Relaxed structures from a DFT study of these cases:
- a 2-atom Rh cluster on bare NiAl(110)
- a single Rh adatom on bare NiAl(110)
- a 3-atom Rh cluster on bare NiAl(110)
- a 4-atom Rh cluster on bare NiAl(110)
- a 5-atom Rh cluster on bare NiAl(110)
- a 6-atom Rh cluster on bare NiAl(110)

They can include metastable forms and reference structures, such as a clean host or a free molecule. Learned potentials proposed many of the starting structures, and made any amorphous part.

A slab (Al32Ni32Rh, net moment 1.3 μB), relaxed in r2SCAN+rVV10 with the first 32 atoms held:
65
Lattice="11.4299 0 0 -5.7149 8.0822 0 0 0 24.6" pbc="T T F"
Al 1.429 0 2
Al 4.286 0 2
Al 7.144 0 2
Al 10.001 0 2
Ni 0 2.021 2
Ni 2.858 2.021 2
Ni 5.715 2.021 2
Ni 8.572 2.021 2
Al -1.429 4.041 2
Al 1.429 4.041 2
Al 4.286 4.041 2
Al 7.144 4.041 2
Ni -2.858 6.062 2
Ni 0 6.062 2
Ni 2.858 6.062 2
Ni 5.715 6.062 2
Ni 0 0 4.021
Ni 2.858 0 4.021
Ni 5.715 0 4.021
Ni 8.572 0 4.021
Al -1.429 2.021 4.021
Al 1.429 2.021 4.021
Al 4.286 2.021 4.021
Al 7.144 2.021 4.021
Ni -2.858 4.041 4.021
Ni 0 4.041 4.021
Ni 2.858 4.041 4.021
Ni 5.715 4.041 4.021
Al -4.286 6.062 4.021
Al -1.429 6.062 4.021
Al 1.429 6.062 4.021
Al 4.286 6.062 4.021
Al 1.429 0 6.034
Al 4.286 0.021 6.027
Al 7.144 0 6.034
Ni -0.012 2.003 6.003
Ni 2.864 2.037 6.043
Ni 5.709 2.037 6.043
Ni 8.585 2.003 6.004
Al -1.429 4.041 6.008
Al 1.393 4.041 5.99
Al 7.179 4.042 5.99
Ni 2.864 6.046 6.043
Ni 5.709 6.046 6.043
Ni -2.845 6.08 6.003
Ni -0.012 6.08 6.003
Al 4.286 8.062 6.027
Al 4.286 4.042 6.156
Ni 2.87 0.034 7.937
Ni 5.702 0.034 7.937
Ni -2.802 4.042 7.924
Ni -0.056 4.042 7.924
Ni 2.871 8.049 7.937
Ni 5.702 8.05 7.937
Ni 2.533 4.042 8.009
Ni 6.04 4.042 8.008
Al 1.365 1.976 8.141
Al 7.207 1.976 8.142
Al 10.001 1.993 8.134
Al -4.223 6.107 8.141
Al -1.429 6.09 8.134
Al 1.365 6.107 8.141
Al 4.286 2.061 8.174
Al 4.286 6.022 8.174
Rh 4.286 4.042 9.604

A slab (Al32Ni32Rh), relaxed in RPBE with the first 32 atoms held:
65
Lattice="11.4299 0 0 -5.7149 8.0822 0 0 0 24.6" pbc="T T F"
Al 1.429 0 2
Al 4.286 0 2
Al 7.144 0 2
Al 10.001 0 2
Ni 0 2.021 2
Ni 2.858 2.021 2
Ni 5.715 2.021 2
Ni 8.572 2.021 2
Al -1.429 4.041 2
Al 1.429 4.041 2
Al 4.286 4.041 2
Al 7.144 4.041 2
Ni -2.858 6.062 2
Ni 0 6.062 2
Ni 2.858 6.062 2
Ni 5.715 6.062 2
Ni 0 0 4.021
Ni 2.858 0 4.021
Ni 5.715 0 4.021
Ni 8.572 0 4.021
Al -1.429 2.021 4.021
Al 1.429 2.021 4.021
Al 4.286 2.021 4.021
Al 7.144 2.021 4.021
Ni -2.858 4.041 4.021
Ni 0 4.041 4.021
Ni 2.858 4.041 4.021
Ni 5.715 4.041 4.021
Al -4.286 6.062 4.021
Al -1.429 6.062 4.021
Al 1.429 6.062 4.021
Al 4.286 6.062 4.021
Al 1.429 0 6.117
Al 4.286 0.021 6.104
Al 7.144 0 6.117
Ni -0.012 2.003 6.069
Ni 2.865 2.037 6.116
Ni 5.708 2.037 6.116
Ni 8.585 2.003 6.069
Al -1.429 4.041 6.082
Al 1.397 4.041 6.071
Al 7.175 4.041 6.071
Ni 2.864 6.046 6.116
Ni 5.708 6.046 6.116
Ni -2.845 6.08 6.069
Ni -0.012 6.08 6.069
Al 4.286 8.062 6.104
Al 4.286 4.041 6.225
Ni 2.878 0.046 8.09
Ni 5.694 0.046 8.09
Ni -2.791 4.042 8.072
Ni -0.067 4.042 8.073
Ni 2.546 4.041 8.146
Ni 6.027 4.041 8.147
Ni 2.879 8.037 8.09
Ni 5.694 8.037 8.09
Al 1.358 1.976 8.298
Al 7.215 1.976 8.298
Al 10.001 1.988 8.294
Al 4.286 2.102 8.345
Al 4.286 5.982 8.345
Al -4.215 6.106 8.298
Al -1.429 6.095 8.294
Al 1.358 6.106 8.297
Rh 4.287 4.043 9.858

A slab (Al32Ni32Rh2, net moment 1.7 μB), relaxed in r2SCAN+rVV10 with the first 32 atoms held:
66
Lattice="11.4299 0 0 -5.7149 8.0822 0 0 0 24.6" pbc="T T F"
Al 1.429 0 2
Al 4.286 0 2
Al 7.144 0 2
Al 10.001 0 2
Ni 0 2.021 2
Ni 2.858 2.021 2
Ni 5.715 2.021 2
Ni 8.572 2.021 2
Al -1.429 4.041 2
Al 1.429 4.041 2
Al 4.286 4.041 2
Al 7.144 4.041 2
Ni -2.858 6.062 2
Ni 0 6.062 2
Ni 2.858 6.062 2
Ni 5.715 6.062 2
Ni 0 0 4.021
Ni 2.858 0 4.021
Ni 5.715 0 4.021
Ni 8.572 0 4.021
Al -1.429 2.021 4.021
Al 1.429 2.021 4.021
Al 4.286 2.021 4.021
Al 7.144 2.021 4.021
Ni -2.858 4.041 4.021
Ni 0 4.041 4.021
Ni 2.858 4.041 4.021
Ni 5.715 4.041 4.021
Al -4.286 6.062 4.021
Al -1.429 6.062 4.021
Al 1.429 6.062 4.021
Al 4.286 6.062 4.021
Al 7.149 0.01 6
Al 9.954 0.011 5.974
Ni 5.729 2.041 6.006
Ni 8.562 2.057 6.025
Al 1.439 4.012 6.017
Al 4.274 4.031 6.017
Ni 0.03 6.045 5.992
Ni 2.846 6.048 5.994
Ni -2.865 6.073 6.017
Ni 5.705 6.072 6.036
Al -1.403 8.078 6.025
Ni 0.01 2.002 6.053
Ni 2.852 1.978 6.068
Al -1.43 4.04 6.06
Al 7.15 4.063 6.051
Al -4.284 8.077 6.145
Ni 5.811 0.023 7.921
Ni 8.519 0.016 7.921
Ni 0.076 3.987 7.937
Ni 2.852 4.004 7.934
Ni 5.664 4.047 7.921
Ni -2.87 4.09 8.028
Ni 5.378 8.068 7.969
Al 4.344 2.043 8.142
Al 7.153 2.065 8.14
Al -1.253 6.026 8.057
Al 1.465 6.041 8.131
Al 4.198 6.016 8.14
Al 7.016 6.098 8.127
Ni -2.56 8.067 8.099
Al 1.465 1.968 8.202
Al 9.952 2.072 8.16
Rh 1.295 0.021 9.666
Rh -2.779 6.104 9.796

A slab (Al32Ni32Rh2), relaxed in r2SCAN+rVV10 with the first 32 atoms held:
66
Lattice="11.4299 0 0 -5.7149 8.0822 0 0 0 24.6" pbc="T T F"
Al 1.429 0 2
Al 4.286 0 2
Al 7.144 0 2
Al 10.001 0 2
Ni 0 2.021 2
Ni 2.858 2.021 2
Ni 5.715 2.021 2
Ni 8.572 2.021 2
Al -1.429 4.041 2
Al 1.429 4.041 2
Al 4.286 4.041 2
Al 7.144 4.041 2
Ni -2.858 6.062 2
Ni 0 6.062 2
Ni 2.858 6.062 2
Ni 5.715 6.062 2
Ni 0 0 4.021
Ni 2.858 0 4.021
Ni 5.715 0 4.021
Ni 8.572 0 4.021
Al -1.429 2.021 4.021
Al 1.429 2.021 4.021
Al 4.286 2.021 4.021
Al 7.144 2.021 4.021
Ni -2.858 4.041 4.021
Ni 0 4.041 4.021
Ni 2.858 4.041 4.021
Ni 5.715 4.041 4.021
Al -4.286 6.062 4.021
Al -1.429 6.062 4.021
Al 1.429 6.062 4.021
Al 4.286 6.062 4.021
Al 7.157 0.01 6.045
Al 9.988 0.011 6.042
Ni 0.006 2.015 6.037
Ni 2.859 2.015 6.012
Ni 5.709 2.015 6.035
Ni 8.57 2.046 6.029
Al -1.393 4.041 6.013
Al 1.442 4.04 6.023
Al 4.273 4.042 6.023
Al 7.107 4.041 6.014
Ni -2.855 6.037 6.029
Ni 0.006 6.068 6.035
Ni 2.856 6.067 6.012
Ni 5.709 6.067 6.037
Al -4.273 8.072 6.042
Al -1.441 8.072 6.045
Ni -2.857 4.042 7.823
Ni 0 0 7.927
Ni 5.716 0 7.933
Ni 0.082 4.042 7.924
Ni 2.858 4.041 7.941
Ni 5.632 4.04 7.924
Ni 2.856 0.002 7.97
Ni 2.859 8.081 7.97
Al 1.454 2.012 8.146
Al 4.26 2.012 8.146
Al 1.455 6.07 8.146
Al 4.26 6.07 8.146
Al -1.375 2.005 8.177
Al 7.092 2.005 8.181
Al -1.376 6.078 8.18
Al 7.09 6.077 8.177
Rh 8.576 2.74 9.848
Rh -2.861 5.345 9.847

A slab (Al32Ni32Rh2, net moment 2.6 μB), relaxed in r2SCAN+rVV10 with the first 32 atoms held:
66
Lattice="11.4299 0 0 -5.7149 8.0822 0 0 0 24.6" pbc="T T F"
Al 1.429 0 2
Al 4.286 0 2
Al 7.144 0 2
Al 10.001 0 2
Ni 0 2.021 2
Ni 2.858 2.021 2
Ni 5.715 2.021 2
Ni 8.572 2.021 2
Al -1.429 4.041 2
Al 1.429 4.041 2
Al 4.286 4.041 2
Al 7.144 4.041 2
Ni -2.858 6.062 2
Ni 0 6.062 2
Ni 2.858 6.062 2
Ni 5.715 6.062 2
Ni 0 0 4.021
Ni 2.858 0 4.021
Ni 5.715 0 4.021
Ni 8.572 0 4.021
Al -1.429 2.021 4.021
Al 1.429 2.021 4.021
Al 4.286 2.021 4.021
Al 7.144 2.021 4.021
Ni -2.858 4.041 4.021
Ni 0 4.041 4.021
Ni 2.858 4.041 4.021
Ni 5.715 4.041 4.021
Al -4.286 6.062 4.021
Al -1.429 6.062 4.021
Al 1.429 6.062 4.021
Al 4.286 6.062 4.021
Al 4.328 0 5.99
Al 7.144 0 6.008
Al 9.959 0 5.989
Ni -0.001 2.004 6.047
Ni 2.858 2.004 6.045
Ni 5.729 2.042 6.004
Ni 8.558 2.041 6.004
Al -1.429 4.041 6.029
Al 1.428 4.018 6.027
Al 4.286 4.041 6.031
Al 7.144 4.065 6.027
Ni 0.014 6.042 6.004
Ni 2.844 6.041 6.004
Ni -2.857 6.079 6.047
Ni 5.714 6.079 6.045
Al 1.429 0 6.184
Ni 5.78 0.001 7.928
Ni 8.508 -0.001 7.928
Ni 0.006 4.016 7.934
Ni 2.85 4.016 7.935
Ni -2.863 4.067 7.934
Ni 5.722 4.067 7.934
Ni 3.194 0.001 8.005
Ni 11.093 0.001 8.005
Al 7.145 2.049 8.142
Al 4.351 2.067 8.147
Al 9.935 2.067 8.147
Al -1.362 6.016 8.147
Al 1.428 6.034 8.142
Al 4.221 6.016 8.146
Al 1.428 2.017 8.169
Al -4.284 6.065 8.169
Rh -4.289 8.079 9.55
Rh -4.356 8.043 11.921

A slab (Al32Ni32Rh2), relaxed in RPBE with the first 32 atoms held:
66
Lattice="11.4299 0 0 -5.7149 8.0822 0 0 0 24.6" pbc="T T F"
Al 1.429 0 2
Al 4.286 0 2
Al 7.144 0 2
Al 10.001 0 2
Ni 0 2.021 2
Ni 2.858 2.021 2
Ni 5.715 2.021 2
Ni 8.572 2.021 2
Al -1.429 4.041 2
Al 1.429 4.041 2
Al 4.286 4.041 2
Al 7.144 4.041 2
Ni -2.858 6.062 2
Ni 0 6.062 2
Ni 2.858 6.062 2
Ni 5.715 6.062 2
Ni 0 0 4.021
Ni 2.858 0 4.021
Ni 5.715 0 4.021
Ni 8.572 0 4.021
Al -1.429 2.021 4.021
Al 1.429 2.021 4.021
Al 4.286 2.021 4.021
Al 7.144 2.021 4.021
Ni -2.858 4.041 4.021
Ni 0 4.041 4.021
Ni 2.858 4.041 4.021
Ni 5.715 4.041 4.021
Al -4.286 6.062 4.021
Al -1.429 6.062 4.021
Al 1.429 6.062 4.021
Al 4.286 6.062 4.021
Al 7.146 0.007 6.077
Al 9.963 0.007 6.053
Ni 0.013 2 6.135
Ni 2.849 1.987 6.146
Ni 5.726 2.038 6.07
Ni 8.561 2.047 6.085
Al -1.431 4.034 6.14
Al 1.436 4.016 6.094
Al 4.276 4.032 6.098
Al 7.152 4.06 6.13
Ni 0.017 6.048 6.057
Ni 2.845 6.048 6.059
Ni -2.862 6.071 6.082
Ni 5.718 6.07 6.119
Al -1.413 8.081 6.114
Al -4.278 8.075 6.206
Ni 5.812 0.022 8.07
Ni 8.519 0.012 8.066
Ni 0.073 3.979 8.09
Ni 2.843 3.996 8.084
Ni 5.676 4.055 8.072
Ni 5.421 8.065 8.097
Ni -2.873 4.084 8.185
Al -1.268 6.027 8.193
Al 4.345 2.044 8.296
Al 7.155 2.064 8.296
Al 9.949 2.063 8.31
Al 1.463 6.038 8.29
Al 4.197 6.018 8.294
Al 7.034 6.126 8.306
Ni -2.584 8.07 8.264
Al 1.464 1.936 8.376
Rh 1.273 0.036 9.939
Rh -2.753 6.106 10.015

A slab (Al32Ni32Rh2, net moment 2 μB), relaxed in RPBE with the first 32 atoms held:
66
Lattice="11.4299 0 0 -5.7149 8.0822 0 0 0 24.6" pbc="T T F"
Al 1.429 0 2
Al 4.286 0 2
Al 7.144 0 2
Al 10.001 0 2
Ni 0 2.021 2
Ni 2.858 2.021 2
Ni 5.715 2.021 2
Ni 8.572 2.021 2
Al -1.429 4.041 2
Al 1.429 4.041 2
Al 4.286 4.041 2
Al 7.144 4.041 2
Ni -2.858 6.062 2
Ni 0 6.062 2
Ni 2.858 6.062 2
Ni 5.715 6.062 2
Ni 0 0 4.021
Ni 2.858 0 4.021
Ni 5.715 0 4.021
Ni 8.572 0 4.021
Al -1.429 2.021 4.021
Al 1.429 2.021 4.021
Al 4.286 2.021 4.021
Al 7.144 2.021 4.021
Ni -2.858 4.041 4.021
Ni 0 4.041 4.021
Ni 2.858 4.041 4.021
Ni 5.715 4.041 4.021
Al -4.286 6.062 4.021
Al -1.429 6.062 4.021
Al 1.429 6.062 4.021
Al 4.286 6.062 4.021
Al 4.318 0 6.078
Al 7.144 0 6.084
Al 9.969 0 6.078
Ni 0.002 2.003 6.118
Ni 2.855 2.003 6.118
Ni 5.729 2.04 6.067
Ni 8.558 2.04 6.067
Al -1.429 4.041 6.105
Al 1.429 4.016 6.101
Al 4.286 4.041 6.105
Al 7.143 4.066 6.101
Ni 0.015 6.043 6.067
Ni 2.843 6.043 6.067
Ni -2.86 6.079 6.118
Ni 5.717 6.079 6.118
Al 1.429 0 6.252
Ni 5.787 0 8.074
Ni 8.501 0 8.073
Ni 0.014 4.007 8.079
Ni 2.844 4.007 8.079
Ni -2.871 4.075 8.078
Ni 5.728 4.075 8.078
Ni 3.165 0.001 8.166
Ni 11.122 0.001 8.166
Al 1.429 1.988 8.337
Al 4.355 2.065 8.292
Al 7.144 2.052 8.299
Al 9.932 2.065 8.292
Al -1.36 6.018 8.292
Al 1.429 6.031 8.299
Al 4.217 6.018 8.292
Al -4.286 6.094 8.337
Rh -4.288 8.079 9.837
Rh -4.314 8.054 12.193

A slab (Al32Ni32Rh3), relaxed in r2SCAN+rVV10 with the first 32 atoms held:
67
Lattice="11.4299 0 0 -5.7149 8.0822 0 0 0 24.6" pbc="T T F"
Al 1.429 0 2
Al 4.286 0 2
Al 7.144 0 2
Al 10.001 0 2
Ni 0 2.021 2
Ni 2.858 2.021 2
Ni 5.715 2.021 2
Ni 8.572 2.021 2
Al -1.429 4.041 2
Al 1.429 4.041 2
Al 4.286 4.041 2
Al 7.144 4.041 2
Ni -2.858 6.062 2
Ni 0 6.062 2
Ni 2.858 6.062 2
Ni 5.715 6.062 2
Ni 0 0 4.021
Ni 2.858 0 4.021
Ni 5.715 0 4.021
Ni 8.572 0 4.021
Al -1.429 2.021 4.021
Al 1.429 2.021 4.021
Al 4.286 2.021 4.021
Al 7.144 2.021 4.021
Ni -2.858 4.041 4.021
Ni 0 4.041 4.021
Ni 2.858 4.041 4.021
Ni 5.715 4.041 4.021
Al -4.286 6.062 4.021
Al -1.429 6.062 4.021
Al 1.429 6.062 4.021
Al 4.286 6.062 4.021
Al 7.126 0.022 6.026
Ni 0.026 1.994 6.012
Ni 2.858 2.021 5.989
Ni 5.689 2.048 6.012
Ni 8.572 2.021 6.043
Al -1.411 4.02 6.026
Al 1.433 4.052 5.994
Al 4.242 4.07 5.971
Ni 0 6.062 6
Al -4.241 8.054 5.971
Al -1.433 8.072 5.995
Al 7.145 4.043 6.129
Ni -2.853 6.011 6.061
Ni 2.853 6.113 6.061
Ni 5.715 6.062 6.094
Al 4.285 8.081 6.129
Ni 5.633 0.008 7.913
Ni 0.082 4.034 7.913
Ni 2.811 4.08 7.913
Ni -2.811 8.044 7.913
Ni 5.388 4.075 7.967
Ni -5.388 8.049 7.966
Ni 8.291 0.055 8.107
Al -1.219 1.926 8.104
Al 1.513 2.036 8.137
Al 4.202 2.006 8.137
Al 6.934 2.116 8.104
Ni -2.576 3.987 8.107
Al -1.38 6.055 8.143
Al 1.38 6.069 8.143
Al -4.202 5.963 8.225
Al 4.202 6.161 8.225
Rh 8.572 2.021 9.745
Rh 6.981 4.064 9.727
Rh 4.45 8.06 9.727

A slab (Al32Ni32Rh3), relaxed in r2SCAN+rVV10 with the first 32 atoms held:
67
Lattice="11.4299 0 0 -5.7149 8.0822 0 0 0 24.6" pbc="T T F"
Al 1.429 0 2
Al 4.286 0 2
Al 7.144 0 2
Al 10.001 0 2
Ni 0 2.021 2
Ni 2.858 2.021 2
Ni 5.715 2.021 2
Ni 8.572 2.021 2
Al -1.429 4.041 2
Al 1.429 4.041 2
Al 4.286 4.041 2
Al 7.144 4.041 2
Ni -2.858 6.062 2
Ni 0 6.062 2
Ni 2.858 6.062 2
Ni 5.715 6.062 2
Ni 0 0 4.021
Ni 2.858 0 4.021
Ni 5.715 0 4.021
Ni 8.572 0 4.021
Al -1.429 2.021 4.021
Al 1.429 2.021 4.021
Al 4.286 2.021 4.021
Al 7.144 2.021 4.021
Ni -2.858 4.041 4.021
Ni 0 4.041 4.021
Ni 2.858 4.041 4.021
Ni 5.715 4.041 4.021
Al -4.286 6.062 4.021
Al -1.429 6.062 4.021
Al 1.429 6.062 4.021
Al 4.286 6.062 4.021
Al 4.286 0 6.006
Al 7.132 0.035 6.037
Ni 0.036 1.977 6.008
Ni 2.85 2.005 5.995
Ni 8.556 2.039 6.03
Al -1.394 4.022 6.013
Al 1.429 4.041 5.987
Al 4.252 4.06 6.013
Ni 5.731 6.044 6.03
Ni 0.007 6.078 5.995
Ni 2.821 6.106 6.008
Al -4.275 8.047 6.037
Al 10.001 0 6.08
Ni 5.704 2.057 6.057
Ni -2.846 6.026 6.057
Al 7.144 4.041 6.15
Ni 5.662 0.02 7.923
Ni 0.098 4.043 7.915
Ni 2.759 4.04 7.915
Ni -2.805 8.063 7.922
Ni 8.478 0.077 8.024
Ni -5.62 8.006 8.024
Al -1.237 1.954 8.071
Al 1.467 1.98 8.134
Al 4.205 2.007 8.145
Ni -2.506 3.992 8.093
Ni 5.364 4.091 8.093
Al -1.348 6.076 8.145
Al 1.39 6.103 8.134
Al 4.095 6.13 8.071
Al 6.985 2.086 8.153
Al -4.127 5.997 8.153
Rh 7.144 4.042 9.678
Rh 8.653 1.986 9.799
Rh 5.634 6.097 9.799

A slab (Al32Ni32Rh3, net moment 1.1 μB), relaxed in r2SCAN+rVV10 with the first 32 atoms held:
67
Lattice="11.4299 0 0 -5.7149 8.0822 0 0 0 24.6" pbc="T T F"
Al 1.429 0 2
Al 4.286 0 2
Al 7.144 0 2
Al 10.001 0 2
Ni 0 2.021 2
Ni 2.858 2.021 2
Ni 5.715 2.021 2
Ni 8.572 2.021 2
Al -1.429 4.041 2
Al 1.429 4.041 2
Al 4.286 4.041 2
Al 7.144 4.041 2
Ni -2.858 6.062 2
Ni 0 6.062 2
Ni 2.858 6.062 2
Ni 5.715 6.062 2
Ni 0 0 4.021
Ni 2.858 0 4.021
Ni 5.715 0 4.021
Ni 8.572 0 4.021
Al -1.429 2.021 4.021
Al 1.429 2.021 4.021
Al 4.286 2.021 4.021
Al 7.144 2.021 4.021
Ni -2.858 4.041 4.021
Ni 0 4.041 4.021
Ni 2.858 4.041 4.021
Ni 5.715 4.041 4.021
Al -4.286 6.062 4.021
Al -1.429 6.062 4.021
Al 1.429 6.062 4.021
Al 4.286 6.062 4.021
Al 1.435 0.029 6.035
Al 4.28 0.029 6.036
Ni -0.028 2.001 6.035
Ni 5.744 2.001 6.035
Ni 8.573 1.992 6.015
Al -1.46 4.041 6
Al 1.33 4.043 6.018
Al 4.385 4.043 6.02
Al 7.175 4.041 6
Ni 2.857 6.037 6.038
Ni -2.857 6.089 6.015
Ni -0.034 6.081 6.028
Ni 5.749 6.081 6.029
Al 1.437 8.051 6.037
Al 4.278 8.051 6.037
Ni 2.857 2.049 6.052
Ni 2.855 4.063 7.701
Ni 2.857 0.049 7.946
Ni -2.857 4.039 7.927
Ni 0.004 8.08 7.935
Ni 5.712 8.08 7.935
Ni -0.228 4.051 7.987
Ni 5.946 4.051 7.988
Ni 2.858 8.021 7.951
Al 1.39 2.046 8.218
Al 4.324 2.046 8.217
Al 7.178 1.977 8.154
Al 9.968 1.977 8.153
Al 1.389 6.018 8.213
Al 4.326 6.017 8.211
Al -4.253 6.105 8.154
Al -1.461 6.105 8.153
Rh 4.141 3.962 9.749
Rh 1.575 3.962 9.752
Rh 2.861 3.293 11.708

A slab (Al32Ni32Rh3), relaxed in RPBE with the first 32 atoms held:
67
Lattice="11.4299 0 0 -5.7149 8.0822 0 0 0 24.6" pbc="T T F"
Al 1.429 0 2
Al 4.286 0 2
Al 7.144 0 2
Al 10.001 0 2
Ni 0 2.021 2
Ni 2.858 2.021 2
Ni 5.715 2.021 2
Ni 8.572 2.021 2
Al -1.429 4.041 2
Al 1.429 4.041 2
Al 4.286 4.041 2
Al 7.144 4.041 2
Ni -2.858 6.062 2
Ni 0 6.062 2
Ni 2.858 6.062 2
Ni 5.715 6.062 2
Ni 0 0 4.021
Ni 2.858 0 4.021
Ni 5.715 0 4.021
Ni 8.572 0 4.021
Al -1.429 2.021 4.021
Al 1.429 2.021 4.021
Al 4.286 2.021 4.021
Al 7.144 2.021 4.021
Ni -2.858 4.041 4.021
Ni 0 4.041 4.021
Ni 2.858 4.041 4.021
Ni 5.715 4.041 4.021
Al -4.286 6.062 4.021
Al -1.429 6.062 4.021
Al 1.429 6.062 4.021
Al 4.286 6.062 4.021
Al 4.286 0 6.084
Al 7.134 0.032 6.113
Ni 0.028 1.982 6.075
Ni 2.852 2.006 6.057
Ni 8.556 2.038 6.093
Ni 5.712 2.053 6.136
Al -1.402 4.025 6.099
Al 1.429 4.041 6.063
Al 4.26 4.058 6.099
Ni -2.854 6.03 6.136
Ni 5.731 6.045 6.092
Ni 0.006 6.077 6.057
Ni 2.829 6.1 6.075
Al -4.277 8.051 6.113
Al 10.001 0 6.161
Al 7.144 4.041 6.227
Ni 5.67 0.028 8.068
Ni 0.098 4.042 8.06
Ni 2.759 4.041 8.06
Ni -2.812 8.055 8.068
Ni 8.47 0.073 8.175
Al -1.248 1.949 8.216
Al 4.105 6.134 8.217
Ni -5.613 8.01 8.175
Al 1.467 1.98 8.283
Al 4.205 2.005 8.296
Al 7.001 2.109 8.326
Ni -2.519 3.994 8.256
Ni 5.376 4.089 8.257
Al -4.143 5.974 8.325
Al -1.347 6.078 8.296
Al 1.39 6.103 8.283
Rh 7.144 4.042 9.936
Rh 8.674 1.951 10.023
Rh 5.614 6.132 10.023

A slab (Al32Ni32Rh3, net moment 1.1 μB), relaxed in RPBE with the first 32 atoms held:
67
Lattice="11.4299 0 0 -5.7149 8.0822 0 0 0 24.6" pbc="T T F"
Al 1.429 0 2
Al 4.286 0 2
Al 7.144 0 2
Al 10.001 0 2
Ni 0 2.021 2
Ni 2.858 2.021 2
Ni 5.715 2.021 2
Ni 8.572 2.021 2
Al -1.429 4.041 2
Al 1.429 4.041 2
Al 4.286 4.041 2
Al 7.144 4.041 2
Ni -2.858 6.062 2
Ni 0 6.062 2
Ni 2.858 6.062 2
Ni 5.715 6.062 2
Ni 0 0 4.021
Ni 2.858 0 4.021
Ni 5.715 0 4.021
Ni 8.572 0 4.021
Al -1.429 2.021 4.021
Al 1.429 2.021 4.021
Al 4.286 2.021 4.021
Al 7.144 2.021 4.021
Ni -2.858 4.041 4.021
Ni 0 4.041 4.021
Ni 2.858 4.041 4.021
Ni 5.715 4.041 4.021
Al -4.286 6.062 4.021
Al -1.429 6.062 4.021
Al 1.429 6.062 4.021
Al 4.286 6.062 4.021
Al 1.435 0.026 6.115
Al 4.28 0.026 6.115
Ni -0.023 2.004 6.107
Ni 2.857 2.045 6.139
Ni 5.738 2.004 6.107
Ni 8.572 1.993 6.079
Al -1.455 4.041 6.075
Al 1.356 4.042 6.086
Al 4.358 4.043 6.087
Al 7.17 4.041 6.076
Ni 2.857 6.038 6.124
Ni -2.857 6.088 6.082
Ni -0.026 6.078 6.1
Ni 5.742 6.078 6.1
Al 1.436 8.053 6.114
Al 4.279 8.053 6.114
Ni 2.855 4.052 7.874
Ni 2.858 0.055 8.105
Ni -0.19 4.045 8.112
Ni 5.907 4.045 8.113
Ni 8.573 4.038 8.067
Ni 2.858 8.015 8.101
Ni 0.004 8.078 8.085
Ni 5.711 8.078 8.085
Al 7.178 1.978 8.301
Al 9.967 1.978 8.3
Al -4.255 6.099 8.304
Al -1.459 6.099 8.303
Al 1.391 2.046 8.415
Al 4.324 2.047 8.412
Al 1.392 6.015 8.411
Al 4.323 6.014 8.409
Rh 1.562 3.965 10.003
Rh 4.154 3.965 10
Rh 2.86 3.272 11.982

A slab (Al32Ni32Rh4, net moment 3 μB), relaxed in r2SCAN+rVV10 with the first 32 atoms held:
68
Lattice="11.4299 0 0 -5.7149 8.0822 0 0 0 24.6" pbc="T T F"
Al 1.429 0 2
Al 4.286 0 2
Al 7.144 0 2
Al 10.001 0 2
Ni 0 2.021 2
Ni 2.858 2.021 2
Ni 5.715 2.021 2
Ni 8.572 2.021 2
Al -1.429 4.041 2
Al 1.429 4.041 2
Al 4.286 4.041 2
Al 7.144 4.041 2
Ni -2.858 6.062 2
Ni 0 6.062 2
Ni 2.858 6.062 2
Ni 5.715 6.062 2
Ni 0 0 4.021
Ni 2.858 0 4.021
Ni 5.715 0 4.021
Ni 8.572 0 4.021
Al -1.429 2.021 4.021
Al 1.429 2.021 4.021
Al 4.286 2.021 4.021
Al 7.144 2.021 4.021
Ni -2.858 4.041 4.021
Ni 0 4.041 4.021
Ni 2.858 4.041 4.021
Ni 5.715 4.041 4.021
Al -4.286 6.062 4.021
Al -1.429 6.062 4.021
Al 1.429 6.062 4.021
Al 4.286 6.062 4.021
Al 1.429 0 6.05
Al 10.001 0.018 6.035
Ni 0.023 2.04 6.025
Ni 2.863 2.01 6.041
Ni 5.71 2.01 6.041
Ni 8.549 2.04 6.025
Al -1.429 4.041 6.015
Al 1.48 4.041 5.998
Al 4.286 4.042 6.041
Al 7.093 4.042 5.998
Ni -2.881 6.043 6.025
Ni 0.023 6.043 6.025
Ni 2.863 6.073 6.041
Ni 5.71 6.073 6.041
Al -1.429 8.065 6.035
Al 7.144 0 6.05
Ni 0.1 4.042 7.846
Ni 8.473 4.041 7.847
Ni 2.869 0.012 7.953
Ni 5.704 0.012 7.953
Ni 2.884 4.041 7.956
Ni 5.688 4.042 7.956
Ni 2.869 8.071 7.953
Ni 5.704 8.071 7.953
Al 10.001 2.002 8.071
Al -1.429 6.081 8.071
Al 1.454 1.988 8.211
Al 4.286 2.026 8.154
Al 7.118 1.988 8.21
Al 1.454 6.095 8.21
Al 4.286 6.057 8.154
Al 7.118 6.095 8.211
Rh -0.108 2.784 9.931
Rh 8.68 2.782 9.93
Rh -2.75 5.299 9.931
Rh -0.107 5.301 9.93
